Relaxed structures: K on ZnTe(001)

The contact is strained to fit the semiconductor's face, in one or more orientations, and the learned potential PET-MAD chose the terminations. DFT then relaxed each cell, with the semiconductor's middle held.

A periodic cell with two interfaces (K24Te56Zn48), relaxed in r2SCAN:
128
Lattice="8.6474 0 0 0 12.9711 0 3.6981 2.1492 39.1209" pbc="T T T"
Zn 2.162 2.162 0.764
Zn 6.486 2.162 0.764
Zn 2.162 6.486 0.764
Zn 6.486 6.486 0.764
Zn 2.162 10.809 0.764
Zn 6.486 10.809 0.764
Te 2.162 4.324 2.293
Te 6.486 4.324 2.293
Te 2.162 8.647 2.293
Te 6.486 8.647 2.293
Te 2.162 12.971 2.293
Te 6.486 12.971 2.293
Zn 4.324 4.324 3.822
Zn 8.647 4.324 3.822
Zn 4.324 8.647 3.822
Zn 8.647 8.647 3.822
Zn 4.324 12.971 3.822
Zn 8.647 12.971 3.822
Te 4.324 2.162 5.35
Te 8.647 2.162 5.35
Te 4.324 6.486 5.35
Te 8.647 6.486 5.35
Te 4.324 10.809 5.35
Te 8.647 10.809 5.35
Zn 2.132 2.203 6.832
Zn 2.159 10.797 6.83
Zn 6.485 10.768 6.842
Zn 6.517 2.081 6.884
Zn 6.511 6.433 6.873
Zn 2.145 6.56 6.883
Te 2.143 12.95 8.325
Te 2.184 4.366 8.403
Te 6.32 8.617 8.447
Te 6.568 4.257 8.496
Te 6.404 12.847 8.482
Te 2.271 8.767 8.579
Zn 8.563 9.519 9.388
Zn 8.614 0.606 9.617
K 4.273 2.125 9.575
Zn 8.738 3.55 9.937
K 8.684 6.542 9.969
K 4.337 5.415 10.982
K 2.39 11.953 11.536
K 4.786 9.194 11.578
Zn 8.96 1.811 11.7
Te 8.209 10.206 11.947
K 6.063 13.069 12.15
Zn 9.46 4.101 12.313
Te 2.926 2.262 12.646
Zn 8.216 7.831 13.007
Te 1.712 6.416 13.179
Te 6.01 6.948 13.897
Te 7.622 2.419 14.038
Te 4.159 11.299 14.403
K 4.433 4.186 14.872
K 1.496 13.319 15.088
K 6.997 9.892 15.406
K 3.134 8.418 15.649
K 8.351 5.208 15.839
K 5.654 13.666 16.31
K 2.153 2.848 19.426
K 9.233 11.157 19.499
K 5.53 6.994 19.944
K 6.208 2.977 20.399
K 5.109 11.245 20.42
K 9.908 6.982 20.562
Te 7.502 9.196 21.578
Te 3.658 4.753 21.705
K 5.805 6.491 24.436
K 10.264 6.422 24.621
K 10.045 10.662 24.625
K 10.288 2.295 24.679
K 5.989 10.642 24.665
K 5.762 2.266 24.781
Te 3.691 12.885 25.969
Te 8.026 13.004 25.988
Te 8.018 4.371 26.115
Te 3.696 8.615 26.121
Te 8.032 8.501 26.2
Te 3.712 4.402 26.257
Zn 5.857 12.943 27.559
Zn 10.184 12.952 27.56
Zn 10.168 4.342 27.707
Zn 5.887 4.357 27.718
Zn 5.855 8.591 27.677
Zn 10.196 8.603 27.689
Te 5.869 2.119 29.166
Te 10.18 2.121 29.169
Te 5.86 10.81 29.163
Te 10.188 10.817 29.168
Te 5.866 6.483 29.28
Te 10.184 6.477 29.273
Zn 3.701 2.136 30.675
Zn 8.023 2.123 30.688
Zn 3.701 10.815 30.684
Zn 8.023 10.811 30.676
Zn 3.699 6.463 30.757
Zn 8.028 6.486 30.763
Te 3.699 4.283 32.262
Te 8.022 4.289 32.256
Te 3.699 8.655 32.257
Te 8.023 8.665 32.265
Te 3.7 12.962 32.252
Te 8.022 12.952 32.257
Zn 5.86 4.311 33.771
Zn 10.184 4.311 33.771
Zn 5.86 8.635 33.771
Zn 10.184 8.635 33.771
Zn 5.86 12.959 33.771
Zn 10.184 12.959 33.771
Te 5.86 2.149 35.299
Te 10.184 2.149 35.299
Te 5.86 6.473 35.299
Te 10.184 6.473 35.299
Te 5.86 10.797 35.299
Te 10.184 10.797 35.299
Zn 3.698 2.149 36.828
Zn 8.022 2.149 36.828
Zn 3.698 6.473 36.828
Zn 8.022 6.473 36.828
Zn 3.698 10.797 36.828
Zn 8.022 10.797 36.828
Te 3.698 4.311 38.357
Te 8.022 4.311 38.357
Te 3.698 8.635 38.357
Te 8.022 8.635 38.357
Te 3.698 12.959 38.357
Te 8.022 12.959 38.357
